Relaxed surfaces of VO2 (Pnma)

Miller indices refer to the conventional cell with roughly a = 9.4 Å, b = 2.9 Å, c = 4.9 Å. A slab's termination, or an adsorbate's site, needn't be the most stable one. Unless it was free, the lattice is the bulk crystal's, which may come from another functional.

A (111) slab (40 O and 20 V atoms, net moment 20 μB), relaxed in r2SCAN:
60
Lattice="5.5787 0 0 1.4411 9.6065 0 0 0 26.2982" pbc="T T F"
O 3.393 8.174 7.206
O 1.717 5.648 7.534
O 0.777 2.926 7.634
O 4.527 5.8 7.583
O 4.046 0.684 8.05
V 5.706 4.673 8.057
V 2.924 6.553 8.237
V 4.04 9.262 8.33
V 5.335 1.864 8.565
O 4.221 3.432 8.561
O 1.222 0.537 8.991
O 1.782 7.529 9.498
O 4.308 8.199 9.592
O 5.853 4.94 9.871
O 3.075 5.469 9.904
V 4.118 4.055 10.294
O 5.202 2.15 10.379
V 2.591 8.796 10.628
O 2.909 2.819 10.936
V 1.486 6.126 10.895
V 4.014 1.234 11.469
O 2.43 0.252 11.605
O 6.618 9.444 11.558
O 2.477 7.447 11.941
O 5.596 6.889 11.978
O 4.394 4.418 12.199
O 1.582 4.83 12.352
V 2.806 3.54 12.73
O 3.894 1.797 13.091
V 6.678 8.107 13.13
O 1.314 2.224 13.207
V 5.549 5.519 13.169
V 2.402 0.481 13.568
O 5.067 8.797 13.946
O 2.254 9.209 14.099
O 1.052 6.738 14.32
O 4.171 6.18 14.358
O 2.777 3.768 14.693
O 5.609 4.183 14.74
V 1.193 2.787 14.83
O 2.298 1.202 15.362
V 5.162 7.5 15.404
V 4.057 4.831 15.67
O 5.584 1.87 15.919
V 2.53 9.572 16.004
O 3.574 8.158 16.395
O 6.374 8.687 16.427
O 2.34 5.428 16.706
O 4.867 6.098 16.8
O 3.985 3.484 17.308
O 0.986 0.588 17.737
V 5.451 2.157 17.733
V 2.608 4.365 17.968
V 3.725 7.074 18.061
O 1.161 3.337 18.249
V 6.521 8.954 18.241
O 4.431 1.095 18.664
O 2.121 7.827 18.715
O 4.931 7.979 18.764
O 3.256 5.452 19.092

A (100) slab (16 O and 8 V atoms, net moment 8 μB), relaxed in r2SCAN:
24
Lattice="2.8354 0 0 0 4.8044 0 0 0 32.7288" pbc="T T F"
O 2.127 1.591 7.322
V 0.709 1.927 8.378
O 2.127 3.08 9.155
O 0.709 0.624 9.539
V 2.127 4.37 10.492
O 0.709 3.747 11.514
O 2.127 1.01 11.899
V 0.709 0.447 13.012
O 2.127 4.234 13.882
O 0.709 1.835 14.194
V 2.127 2.849 15.1
O 0.709 3.428 16.17
O 2.127 1.376 16.559
V 0.709 1.955 17.629
O 2.127 2.969 18.535
O 0.709 0.57 18.847
V 2.127 4.358 19.717
O 0.709 3.795 20.83
O 2.127 1.058 21.214
V 0.709 0.434 22.237
O 2.127 4.18 23.19
O 0.709 1.724 23.573
V 2.127 2.878 24.351
O 0.709 3.213 25.407

A (012) slab (48 O and 24 V atoms, net moment 24 μB), relaxed in r2SCAN:
72
Lattice="7.4323 0 0 0 9.291 0 0 0 25.5961" pbc="T T F"
O 2.672 3.559 6.63
O 7.163 6.999 7.248
V 5.985 8.134 7.907
O 4.296 9.029 7.865
V 2.24 3.15 8.099
O 0.666 2.448 8.161
O 2.382 6.918 8.164
V 0.722 6.093 8.493
O 6.624 0.234 8.646
O 6.677 4.848 8.786
O 3.404 2.103 9.021
O 1.696 4.524 9.107
V 4.985 1.038 9.168
O 5.135 7.119 9.171
V 3.329 7.891 9.15
V 0.057 3.348 9.728
O 2.006 9.108 9.76
O 5.903 2.442 9.964
O 0.315 6.876 10.048
V 6.037 5.818 10.26
O 4.422 0.196 10.485
O 4.498 4.829 10.652
V 2.743 1.346 10.793
O 1.081 2.249 10.897
O 2.967 7.104 10.913
O 6.949 4.431 11.241
V 1.175 8.18 11.199
O 7.161 9.089 11.552
V 5.453 3.342 11.709
O 3.722 2.496 11.888
O 5.571 6.76 11.914
V 3.754 5.928 11.992
O 2.145 0.234 12.216
O 2.379 4.852 12.467
V 0.692 1.396 12.586
O 6.342 2.147 12.791
O 0.811 7.144 12.805
V 6.461 7.895 13.01
O 4.775 4.439 13.129
O 5.009 9.057 13.38
V 3.4 3.363 13.604
O 1.582 2.531 13.682
O 3.432 6.795 13.708
V 1.7 5.949 13.887
O 7.425 0.202 14.044
V 5.978 1.111 14.397
O 0.204 4.86 14.355
O 4.187 2.187 14.684
O 6.072 7.042 14.699
V 4.411 7.945 14.804
O 2.656 4.462 14.944
O 2.731 9.095 15.112
V 1.117 3.473 15.336
O 6.839 2.415 15.548
O 1.25 6.849 15.632
O 5.147 0.183 15.836
V 7.097 5.943 15.869
V 3.824 1.399 16.446
O 2.019 2.171 16.425
V 2.169 8.253 16.428
O 5.457 4.767 16.49
O 3.75 7.188 16.575
O 0.477 4.443 16.81
O 0.53 9.057 16.95
V 6.432 3.198 17.103
O 4.772 2.373 17.433
O 6.487 6.842 17.435
V 4.913 6.141 17.497
O 2.857 0.262 17.731
V 1.169 1.156 17.689
O 7.423 2.292 18.348
O 4.482 5.732 18.966

A (302) slab (48 O and 24 V atoms, net moment 24 μB), relaxed in r2SCAN:
72
Lattice="2.8354 0 0 0 23.5165 0 0 0 26.3196" pbc="T T F"
O 2.243 7.841 7.104
O 0.69 22.683 7.375
O 0.71 3.005 7.524
O 0.712 5.472 7.711
V 2.129 4.16 7.981
V 0.694 7.282 8.075
V 1.988 22.593 8.466
O 2.16 20.688 8.707
O 2.127 0.947 8.925
O 0.801 12.166 9.345
O 0.746 16.122 9.339
V 0.709 2.098 9.384
O 2.118 7.252 9.458
O 2.13 3.551 9.593
O 0.741 18.562 9.614
V 2.161 17.305 9.826
O 0.762 22.357 9.873
V 0.711 20.502 9.988
V 2.423 12.164 10.491
O 2.119 10.281 10.719
O 2.158 14.021 10.743
V 0.752 15.225 11.146
O 0.716 1.885 11.202
O 0.723 5.66 11.251
V 2.121 6.906 11.287
O 2.174 20.309 11.296
O 2.16 16.654 11.431
O 0.717 8.166 11.723
O 0.656 11.994 11.863
V 0.696 9.997 12.003
V 2.138 1.933 12.56
O 2.132 23.395 12.588
O 2.137 3.762 12.785
O 0.754 14.96 13.005
O 0.728 18.725 13.086
V 2.12 19.952 13.139
V 0.718 5.04 13.184
O 2.137 6.269 13.232
O 2.109 10.031 13.313
O 0.726 21.231 13.534
O 0.716 1.596 13.729
V 0.697 23.061 13.757
V 2.168 14.994 14.315
O 2.208 12.998 14.456
O 2.148 16.825 14.595
O 0.703 8.338 14.889
O 0.741 4.684 15.026
V 0.743 18.085 15.033
O 2.14 19.332 15.067
O 2.128 23.107 15.116
V 2.112 9.767 15.172
O 0.706 10.971 15.575
O 0.745 14.711 15.599
V 0.442 12.828 15.828
V 2.115 4.492 16.335
O 2.167 2.635 16.446
V 0.704 7.688 16.495
O 2.123 6.432 16.708
O 0.7 21.441 16.725
O 0.733 17.739 16.861
V 2.115 22.893 16.933
O 2.119 8.872 16.981
O 2.064 12.825 16.973
O 0.696 0.528 17.393
O 0.726 4.303 17.616
V 0.553 2.397 17.852
V 2.149 17.711 18.244
V 0.699 20.832 18.338
O 2.118 19.521 18.608
O 2.116 21.988 18.794
O 2.092 2.306 18.943
O 0.601 17.152 19.215

A (311) slab (48 O and 24 V atoms, net moment 24 μB), relaxed in r2SCAN:
72
Lattice="5.5787 0 0 -1.2555 11.8315 0 0 0 25.9513" pbc="T T F"
O 2.911 9.649 7.447
O 3.809 3.803 7.499
O 4.024 0.684 7.772
O 1.449 1.206 7.819
V 2.77 2.217 8.064
O 1.721 6.414 8.218
O 1.592 3.777 8.426
V 3.038 5.054 8.388
O 4.169 6.744 8.358
V 2.693 8.064 8.368
V 2.867 11.054 8.561
O 0.839 8.495 8.94
V 0.129 6.841 9.443
O 1.398 10.995 9.555
V 1.368 0.666 9.748
O 4.177 11.273 9.734
O 3.124 8.82 9.788
O 2.709 2.021 9.853
O 0.188 2.226 10.207
O 3.041 4.713 10.189
V 1.331 3.645 10.256
O 0.252 5.054 10.309
V 1.42 9.248 10.69
O 4.424 6.993 10.955
O 1.239 7.462 11.141
V 4.229 5.321 11.566
O 1.165 0.438 11.713
O -0.224 9.503 11.668
O 2.535 9.919 11.92
V 4.25 11.045 11.873
V -0.017 2.142 12.145
O 1.553 3.258 12.137
O 4.251 0.74 12.243
O 4.398 3.553 12.309
V -0.062 7.774 12.464
O 2.906 5.553 12.879
O -0.21 6.015 13.072
V 2.759 3.794 13.487
O 3.877 8.015 13.643
O 4.024 10.828 13.708
O 1.144 8.31 13.814
V 2.714 9.426 13.806
O 0.162 1.649 14.031
V 4.026 0.523 14.078
O 1.532 11.13 14.238
O 2.92 2.065 14.283
V 4.047 6.247 14.385
O 1.458 4.106 14.811
O 3.851 4.575 14.997
V 1.277 2.32 15.262
O 2.444 6.514 15.642
V 1.365 7.923 15.695
O 2.509 9.342 15.744
O -0.345 6.855 15.763
O -0.012 9.547 16.098
O 4.098 0.295 16.218
O 5.152 2.748 16.163
V 1.329 10.902 16.203
O 1.298 0.573 16.396
V 2.567 4.727 16.508
O 1.858 3.073 17.012
V 5.408 0.515 17.39
O 1.105 7.791 17.526
V 0.004 3.504 17.584
O 4.107 4.824 17.593
V -0.342 6.514 17.564
O 0.975 5.154 17.733
V -0.074 9.351 17.887
O 1.248 10.362 18.132
O 4.251 10.885 18.179
O 5.364 1.919 18.504
O 4.466 7.766 18.452

A (012) slab (48 O and 24 V atoms, net moment 24 μB), relaxed in r2SCAN:
72
Lattice="7.4323 0 0 0 9.291 0 0 0 26.2018" pbc="T T F"
O 6.963 4.781 7.308
O 5.02 7.118 7.513
O 2.105 8.392 7.532
V 3.649 8.208 8.058
O 4.06 0.709 8.293
O 1.749 2.7 8.324
V 0.127 3.572 8.388
V 6.072 6.056 8.42
O 6.318 2.48 8.572
O 0.237 6.923 8.581
O 4.786 4.853 9.098
V 2.922 1.658 9.162
O 3.085 7.285 9.546
V 1.239 7.937 9.502
O 7.296 4.42 9.831
O 7.203 9.128 10.07
O 2.035 0.555 10.168
V 5.582 3.449 10.215
O 3.809 2.574 10.29
O 5.692 6.815 10.256
V 3.975 5.883 10.56
O 2.404 4.863 10.935
O 0.891 7.22 11.25
V 0.549 1.123 11.312
O 6.451 2.143 11.273
V 6.506 7.96 11.364
O 4.792 4.433 11.616
O 5.092 9.088 11.839
O 1.593 2.453 12.116
V 3.196 3.494 12.113
O 3.515 6.817 12.213
V 1.795 5.999 12.34
O 0.061 0.186 12.634
O 0.224 4.832 12.743
V 5.773 1.328 12.935
O 4.127 2.199 13.117
O 6.132 7.092 13.085
V 4.487 7.963 13.267
O 2.603 4.459 13.459
O 2.766 9.105 13.568
V 1.032 3.292 13.862
O 6.744 2.474 13.988
V 7.063 5.797 14.089
O 1.234 6.838 14.086
O 5.167 0.203 14.363
O 5.468 4.858 14.585
V 3.753 1.331 14.838
O 3.808 7.148 14.929
V 2.278 8.168 14.89
O 1.936 2.071 14.952
O 0.423 4.428 15.267
V 6.284 3.408 15.642
O 4.567 2.476 15.946
O 6.45 6.717 15.911
V 4.678 5.842 15.986
O 0.792 8.736 16.033
O 3.057 0.163 16.131
O 2.963 4.871 16.371
V 1.588 1.354 16.699
O 7.175 2.006 16.656
V 7.337 7.632 17.04
O 5.473 4.438 17.104
O 2.59 2.368 17.62
O 3.941 6.811 17.63
V 4.187 3.235 17.782
V 2.7 5.719 17.814
O 1.078 6.591 17.878
O 6.199 8.582 17.909
V 6.61 1.083 18.144
O 0.722 0.899 18.67
O 5.239 2.173 18.689
O 3.296 4.51 18.894

A (112) slab (48 O and 24 V atoms, net moment 24 μB), relaxed in r2SCAN with the first 28 atoms held:
72
Lattice="7.4323 0 0 2.1633 9.47 0 0 0 25.5312" pbc="T T F"
O 6.942 3.406 10.796
O 4.308 8.546 10.876
O 3.746 1.37 11.02
O 2.936 6.113 10.982
V 5.489 2.267 11.058
V 8.626 6.957 11.287
V 0.691 0.03 11.551
V 3.828 4.72 11.78
O 5.571 5.617 11.818
O 6.381 0.874 11.856
O 2.375 3.581 12.042
O 7.172 7.911 11.962
O 4.779 3.051 12.595
O 2.145 8.191 12.675
O 1.583 1.015 12.818
O 8.205 5.758 12.78
V 3.326 1.912 12.857
V 6.463 6.602 13.085
V 8.123 9.146 13.35
V 1.665 4.366 13.578
O 3.408 5.262 13.616
O 4.217 0.52 13.655
O 7.644 3.226 13.84
O 5.009 7.556 13.76
O 2.616 2.696 14.393
O 7.414 7.837 14.473
O 6.852 0.661 14.617
V 1.162 1.557 14.655
O 5.328 0.485 6.633
O 7.018 6.596 7.286
V 4.951 0.865 8.128
V 5.842 7.566 8.141
O 3.359 1.487 8.267
O 1.423 3.767 8.344
V 8.167 5.487 8.277
O 2.289 6.398 8.343
O 4.248 8.496 8.255
O 6.537 4.269 8.457
O 6.117 1.772 9.112
O 6.685 8.86 9.11
O 5.048 6.388 9.247
V 7.757 2.754 9.271
V 3.299 7.296 9.445
V 2.788 0.428 9.759
O 1.155 1.323 10.032
V 5.977 4.931 9.982
O 7.699 5.958 9.99
O 1.914 8.316 10.147
O 4.492 3.859 10.245
O 6.084 5.379 14.581
V 4.413 6.181 14.908
V 5.905 8.678 15.131
V 7 3.983 15.42
O 2.061 0.194 15.51
O 5.364 2.819 15.532
O 1.208 4.935 15.491
O 2.872 7.188 15.884
O 7.826 2.343 16.211
O 5.302 7.449 16.285
O 4.625 0.333 16.379
V 6.46 1.041 16.492
O 3.876 4.919 16.469
V 2.282 5.72 16.644
V 4.934 3.466 17.026
V 3.781 8.585 16.95
O 6.315 4.391 17.26
O 9.539 9.343 17.289
O 3.197 2.655 17.571
V 3.779 1.09 17.839
O 5.508 1.925 17.995
O 1.793 5.944 18.133
O 4.821 9.285 18.298

A (210) slab (40 O and 20 V atoms, net moment 20 μB), relaxed in r2SCAN:
60
Lattice="4.8044 0 0 0 10.8848 0 0 0 25.666" pbc="T T F"
O 2.809 1.76 7.039
O 4.398 7.202 7.039
O 3.127 4.72 7.238
O 4.08 10.163 7.238
V 2.875 0.262 7.937
V 4.331 5.704 7.937
V 2.201 3.268 8.024
V 0.201 8.71 8.024
O 0.668 4.316 8.448
O 1.735 9.758 8.448
O 1.169 1.617 8.843
O 1.234 7.06 8.843
O 3.424 0.504 9.582
O 3.782 5.947 9.582
O 3.047 3.222 9.673
O 4.159 8.664 9.673
V 1.962 1.74 10.326
V 4.536 4.211 10.305
V 0.44 7.182 10.326
V 2.67 9.654 10.305
O 1.45 0.097 11.185
O 0.646 2.766 11.2
O 0.953 5.539 11.185
O 1.757 8.209 11.2
O 3.741 4.367 12.13
O 3.466 9.809 12.13
O 3.075 1.728 12.152
O 4.132 7.17 12.152
V 4.287 2.817 12.69
V 2.92 8.259 12.69
V 1.885 0.216 12.976
V 0.518 5.659 12.976
O 0.673 1.305 13.514
O 1.063 4.108 13.536
O 1.73 6.747 13.514
O 1.339 9.551 13.536
O 3.048 0.267 14.466
O 3.852 2.936 14.481
O 4.159 5.709 14.466
O 3.355 8.378 14.481
V 4.364 1.293 15.34
V 2.843 6.735 15.34
V 0.268 4.264 15.361
V 2.134 9.706 15.361
O 1.757 5.253 15.993
O 0.645 10.696 15.993
O 1.022 2.529 16.084
O 1.38 7.971 16.084
O 3.571 1.415 16.823
O 3.636 6.858 16.823
O 4.137 4.159 17.218
O 3.07 9.602 17.218
V 2.603 5.207 17.642
V 4.603 10.65 17.642
V 0.473 2.771 17.729
V 1.929 8.214 17.729
O 1.677 3.755 18.428
O 0.725 9.198 18.428
O 0.407 1.273 18.627
O 1.995 6.715 18.627
